Relaxed structures: Fm-3m LaSb(100) on I-42d MgGeP2(110)

6 cells of LaSb(100) on 3 of MgGeP2(110), with [001] along [1-11]; the film is strained by +4.6% and −3.8% in the plane and +0.1% along its normal. The learned potential PET-MAD placed the film on the substrate, for up to three pairs of terminations. DFT then relaxed up to 6 Å on each side of the interface, with the rest of the substrate held and the rest of the film rigid, and the same atoms of each slab alone.

The interface (27 Ge, 24 La, 27 Mg, 54 P and 24 Sb atoms), relaxed in r2SCAN+rVV10:
156
Lattice="6.6733 0 0 1.495 19.3385 0 0 0 43.2" pbc="T T F"
P 4.838 3.839 7.034
P 3.112 10.285 7.034
P 1.386 16.732 7.034
P 2.571 0.843 7.406
P 0.845 7.289 7.406
P 5.792 13.735 7.406
Mg 5.187 6.226 7.711
Mg 3.461 12.672 7.711
Mg 1.735 19.118 7.711
Ge 2.943 3.086 7.837
Ge 1.217 9.532 7.837
Ge 6.164 15.979 7.837
Mg 5.795 3.228 9.344
P 1.49 4.101 9.29
Mg 4.069 9.674 9.344
P 6.437 10.548 9.29
Mg 2.343 16.12 9.344
P 4.711 16.994 9.29
Ge 1.638 6.43 9.422
Ge 6.585 12.876 9.422
Ge 4.859 19.322 9.422
P 5.569 0.72 9.607
P 3.842 7.166 9.607
P 2.116 13.612 9.607
P 2.239 0.699 11.35
P 7.186 7.145 11.35
P 5.46 13.591 11.35
Mg 2.468 3.22 11.493
Ge 4.971 6.443 11.504
Mg 7.415 9.666 11.493
Ge 3.245 12.889 11.504
Mg 5.689 16.112 11.493
Ge 1.519 19.335 11.504
P 4.855 4.115 11.576
P 3.129 10.561 11.576
P 1.403 17.007 11.576
P 5.698 0.903 13.396
P 3.972 7.349 13.396
P 2.246 13.795 13.396
Mg 3.337 0 13.518
Ge 5.81 3.223 13.518
Mg 1.611 6.446 13.518
Ge 4.084 9.669 13.518
Mg 6.558 12.892 13.518
Ge 2.358 16.115 13.518
P 1.349 3.932 13.641
P 6.296 10.378 13.641
P 4.57 16.824 13.641
P 4.686 3.932 15.427
P 2.96 10.378 15.427
P 7.907 16.824 15.427
Mg 0 0 15.55
Ge 2.474 3.223 15.55
Mg 4.947 6.446 15.55
Ge 0.748 9.669 15.55
Mg 3.221 12.892 15.55
Ge 5.695 16.115 15.55
P 2.361 0.903 15.672
P 0.635 7.349 15.672
P 5.582 13.795 15.672
P 1.498 4.126 17.459
P 6.445 10.572 17.459
P 4.719 17.018 17.459
Ge 3.337 0 17.581
Mg 5.81 3.223 17.581
Ge 1.611 6.446 17.581
Mg 4.084 9.669 17.581
Ge 6.558 12.892 17.581
Mg 2.358 16.115 17.581
P 5.549 0.709 17.704
P 3.823 7.155 17.704
P 2.096 13.601 17.704
P 7.072 7.18 19.449
P 2.277 0.657 19.547
Mg 2.559 3.154 19.508
P 5.437 13.635 19.459
Ge 0.035 0.004 19.638
Ge 4.886 6.412 19.616
Ge 3.241 12.891 19.592
Mg 7.32 9.682 19.67
P 3.017 10.589 19.677
Mg 5.714 16.172 19.682
P 4.878 4.084 19.791
P 1.445 17.016 19.763
P 3.705 7.361 21.386
Mg 6.634 12.852 21.516
P 2.326 13.768 21.519
P 1.467 3.924 21.59
Mg 1.351 6.439 21.624
Ge 3.926 9.651 21.582
Ge 2.51 16.082 21.634
P 5.869 0.896 21.666
Ge 5.943 3.253 21.705
Mg 3.483 0.078 21.762
P 6.111 10.386 21.827
P 4.681 16.915 21.946
P 4.697 4.139 23.533
P 2.752 10.231 23.504
Mg 2.152 19.161 23.478
Ge 2.443 3.395 23.599
P 1.481 16.679 23.602
Mg 4.385 6.715 23.679
P 6.92 7.155 23.733
Ge 7.174 9.413 23.655
Mg 3.329 12.814 23.667
P 5.771 13.623 23.66
Ge 5.955 15.874 23.671
P 2.881 1.063 24.133
Sb 5.675 3.52 25.853
Sb 6.253 10.084 26.178
Sb 1.466 0.316 26.328
La 2.843 16.395 26.336
La 4.854 0.397 26.352
Sb 2.991 6.721 26.369
La 2.912 9.989 26.402
La 6.193 13.3 26.448
Sb 6.104 16.565 26.351
La 2.315 3.528 26.498
La 6.269 6.823 26.493
Sb 2.825 13.221 26.457
La 1.865 0.391 29.617
Sb 5.188 0.397 29.562
La 5.511 3.608 29.648
La 2.609 6.825 29.611
Sb 2.816 10.037 29.639
La 6.154 10.036 29.631
La 2.92 13.268 29.647
Sb 3.059 16.509 29.587
La 6.41 16.486 29.641
Sb 2.156 3.61 29.666
Sb 5.955 6.813 29.685
Sb 6.249 13.262 29.68
Sb 1.938 0.383 32.859
La 5.286 0.383 32.897
La 2.198 3.606 32.897
Sb 5.524 3.606 32.859
Sb 2.436 6.829 32.859
La 5.784 6.829 32.897
La 2.697 10.052 32.897
Sb 6.022 10.052 32.859
Sb 2.935 13.275 32.859
La 6.282 13.275 32.897
La 3.195 16.498 32.897
Sb 6.52 16.498 32.859
La 1.943 0.388 36.019
La 5.529 3.611 36.019
La 2.442 6.834 36.019
La 6.028 10.058 36.019
La 2.94 13.281 36.019
La 6.526 16.504 36.019
Sb 5.281 0.386 36.182
Sb 2.194 3.609 36.182
Sb 5.779 6.833 36.182
Sb 2.692 10.056 36.182
Sb 6.278 13.279 36.182
Sb 3.19 16.502 36.182

The strained slab of Fm-3m LaSb(100) alone (24 La and 24 Sb atoms), relaxed in r2SCAN+rVV10:
48
Lattice="6.6733 0 0 1.495 19.3385 0 0 0 23.04" pbc="T T F"
Sb 1.952 0.366 6.592
Sb 5.538 3.589 6.592
Sb 2.451 6.812 6.592
Sb 6.037 10.035 6.592
Sb 2.949 13.258 6.592
Sb 6.535 16.481 6.592
La 5.288 0.366 6.728
La 2.2 3.589 6.729
La 5.786 6.812 6.729
La 2.699 10.035 6.729
La 6.285 13.258 6.729
La 3.197 16.481 6.729
La 1.953 0.362 9.866
Sb 5.288 0.362 9.908
Sb 2.2 3.585 9.908
La 5.538 3.585 9.865
La 2.451 6.808 9.866
Sb 5.786 6.808 9.908
Sb 2.699 10.031 9.908
La 6.037 10.031 9.866
La 2.949 13.254 9.865
Sb 6.285 13.254 9.908
Sb 3.197 16.478 9.908
La 6.535 16.477 9.865
Sb 1.945 0.355 13.127
Sb 5.531 3.578 13.127
Sb 2.443 6.801 13.127
Sb 6.029 10.024 13.127
Sb 2.942 13.247 13.127
Sb 6.527 16.47 13.127
La 5.293 0.355 13.165
La 2.205 3.578 13.165
La 5.791 6.801 13.165
La 2.704 10.024 13.165
La 6.29 13.247 13.165
La 3.202 16.47 13.165
La 1.951 0.36 16.287
La 5.536 3.583 16.287
La 2.449 6.806 16.287
La 6.035 10.03 16.287
La 2.947 13.253 16.287
La 6.533 16.476 16.287
Sb 5.288 0.358 16.45
Sb 2.201 3.581 16.45
Sb 5.787 6.805 16.45
Sb 2.699 10.028 16.45
Sb 6.285 13.251 16.45
Sb 3.197 16.474 16.45
